Relaxed structures from a DFT study of the reaction F* + H* → HF(g) (recombinative desorption) at an atom of a step's edge and a top atom bonded to it (Si-F and C-H) on otherwise H-covered 4H-SiC(000-1) with bilayer steps

They can include metastable forms and reference structures, such as a clean host or a free molecule. Learned potentials proposed many of the starting structures, and made any amorphous part.

A slab (C80FH71Si80), relaxed in r2SCAN+rVV10 with the first 96 atoms held:
232
Lattice="12.2996 0 0 0 21.3035 0 0 0 20" pbc="T T F"
H 0 0 6
H 3.075 0 6
H 6.15 0 6
H 9.225 0 6
H 1.537 2.663 6
H 4.612 2.663 6
H 7.687 2.663 6
H 10.762 2.663 6
H 0 5.326 6
H 3.075 5.326 6
H 6.15 5.326 6
H 9.225 5.326 6
H 1.537 7.989 6
H 4.612 7.989 6
H 7.687 7.989 6
H 10.762 7.989 6
H 0 10.652 6
H 3.075 10.652 6
H 6.15 10.652 6
H 9.225 10.652 6
H 1.537 13.315 6
H 4.612 13.315 6
H 7.687 13.315 6
H 10.762 13.315 6
H 0 15.978 6
H 3.075 15.978 6
H 6.15 15.978 6
H 9.225 15.978 6
H 1.537 18.641 6
H 4.612 18.641 6
H 7.687 18.641 6
H 10.762 18.641 6
Si 0 0 7.49
Si 3.075 0 7.49
Si 6.15 0 7.49
Si 9.225 0 7.49
Si 1.537 2.663 7.49
Si 4.612 2.663 7.49
Si 7.687 2.663 7.49
Si 10.762 2.663 7.49
Si 0 5.326 7.49
Si 3.075 5.326 7.49
Si 6.15 5.326 7.49
Si 9.225 5.326 7.49
Si 1.537 7.989 7.49
Si 4.612 7.989 7.49
Si 7.687 7.989 7.49
Si 10.762 7.989 7.49
Si 0 10.652 7.49
Si 3.075 10.652 7.49
Si 6.15 10.652 7.49
Si 9.225 10.652 7.49
Si 1.537 13.315 7.49
Si 4.612 13.315 7.49
Si 7.687 13.315 7.49
Si 10.762 13.315 7.49
Si 0 15.978 7.49
Si 3.075 15.978 7.49
Si 6.15 15.978 7.49
Si 9.225 15.978 7.49
Si 1.537 18.641 7.49
Si 4.612 18.641 7.49
Si 7.687 18.641 7.49
Si 10.762 18.641 7.49
C 0 1.775 8.117
C 3.075 1.775 8.117
C 6.15 1.775 8.117
C 9.225 1.775 8.117
C 1.537 4.438 8.117
C 4.612 4.438 8.117
C 7.687 4.438 8.117
C 10.762 4.438 8.117
C 0 7.101 8.117
C 3.075 7.101 8.117
C 6.15 7.101 8.117
C 9.225 7.101 8.117
C 1.537 9.764 8.117
C 4.612 9.764 8.117
C 7.687 9.764 8.117
C 10.762 9.764 8.117
C 0 12.427 8.117
C 3.075 12.427 8.117
C 6.15 12.427 8.117
C 9.225 12.427 8.117
C 1.537 15.09 8.117
C 4.612 15.09 8.117
C 7.687 15.09 8.117
C 10.762 15.09 8.117
C 0 17.753 8.117
C 3.075 17.753 8.117
C 6.15 17.753 8.117
C 9.225 17.753 8.117
C 1.537 20.416 8.117
C 4.612 20.416 8.117
C 7.687 20.416 8.117
C 10.762 20.416 8.117
Si 0 1.779 10.002
Si 3.075 1.779 10.002
Si 6.15 1.78 10.003
Si 9.225 1.779 10.002
Si 1.538 4.441 9.999
Si 4.612 4.441 9.998
Si 7.688 4.441 9.998
Si 10.762 4.441 9.999
Si 0 7.103 10
Si 3.075 7.102 10
Si 6.15 7.098 10.002
Si 9.224 7.101 10
Si 1.537 9.76 10
Si 4.61 9.76 9.999
Si 7.689 9.76 9.999
Si 10.762 9.76 10
Si 0 12.422 9.998
Si 3.074 12.422 9.998
Si 6.15 12.423 9.998
Si 9.225 12.422 9.998
Si 1.537 15.089 10.008
Si 4.612 15.089 10.008
Si 7.687 15.089 10.008
Si 10.762 15.089 10.008
Si 0 17.747 10.014
Si 3.075 17.747 10.014
Si 6.15 17.747 10.014
Si 9.225 17.747 10.014
Si 1.538 20.422 9.986
Si 4.613 20.423 9.986
Si 7.687 20.422 9.986
Si 10.762 20.422 9.986
C 1.537 0.889 10.591
C 4.612 0.889 10.591
C 7.687 0.889 10.591
C 10.762 0.889 10.591
C 0 3.555 10.591
C 3.075 3.554 10.591
C 6.15 3.555 10.591
C 9.225 3.554 10.591
C 1.537 6.216 10.583
C 4.611 6.215 10.582
C 7.689 6.215 10.581
C 10.762 6.216 10.583
C 0 8.874 10.632
C 3.075 8.873 10.632
C 6.15 8.872 10.642
C 9.225 8.874 10.632
C 1.538 11.533 10.63
C 4.612 11.533 10.629
C 7.687 11.533 10.629
C 10.762 11.533 10.63
C 0 14.194 10.628
C 3.075 14.194 10.629
C 6.15 14.194 10.628
C 9.225 14.194 10.629
C 0 19.537 10.567
C 3.075 19.537 10.567
C 6.15 19.537 10.568
C 9.225 19.537 10.567
C 1.537 16.866 10.664
C 4.613 16.866 10.664
C 7.687 16.866 10.664
C 10.762 16.866 10.664
H 1.538 0.883 11.692
H 4.612 0.883 11.692
H 7.687 0.884 11.692
H 10.762 0.883 11.692
H 0 3.558 11.692
H 3.076 3.559 11.692
H 6.15 3.561 11.692
H 9.224 3.558 11.692
H 1.538 6.2 11.682
H 4.618 6.2 11.68
H 7.682 6.2 11.68
H 10.762 6.199 11.682
H 0 19.584 11.661
H 3.075 19.584 11.661
H 6.15 19.584 11.661
H 9.225 19.584 11.661
Si 0 8.868 12.513
Si 3.073 8.865 12.513
Si 6.15 8.902 12.507
Si 9.226 8.865 12.513
Si 1.537 11.516 12.52
Si 4.611 11.519 12.518
Si 7.688 11.519 12.518
Si 10.763 11.516 12.52
Si 0 14.173 12.516
Si 3.075 14.173 12.517
Si 6.15 14.174 12.517
Si 9.225 14.174 12.517
Si 1.537 16.842 12.564
Si 4.612 16.842 12.564
Si 7.687 16.843 12.565
Si 10.762 16.842 12.564
H 0 7.467 13.039
H 3.066 7.466 13.037
H 9.233 7.466 13.038
F 6.15 7.402 13.117
C 1.538 9.737 13.121
C 4.615 9.735 13.12
C 7.684 9.735 13.119
C 10.761 9.737 13.121
C 0 12.398 13.116
C 3.074 12.397 13.117
C 6.15 12.398 13.116
C 9.225 12.397 13.117
C 1.537 15.049 13.115
C 4.612 15.049 13.115
C 7.687 15.05 13.115
C 10.762 15.049 13.115
C 0 17.6 13.313
C 3.075 17.6 13.313
C 6.15 17.6 13.313
C 9.225 17.6 13.313
H 0 18.691 13.299
H 3.075 18.69 13.299
H 6.149 18.691 13.299
H 9.225 18.691 13.299
H 1.538 9.739 14.221
H 4.623 9.742 14.219
H 7.676 9.742 14.219
H 10.762 9.739 14.22
H 0 12.405 14.217
H 3.075 12.404 14.217
H 6.15 12.405 14.217
H 9.224 12.404 14.217
H 1.537 15.038 14.216
H 4.612 15.038 14.216
H 7.688 15.038 14.216
H 10.762 15.038 14.216
H 0 17.302 14.37
H 3.075 17.301 14.37
H 6.149 17.302 14.37
H 9.225 17.302 14.37
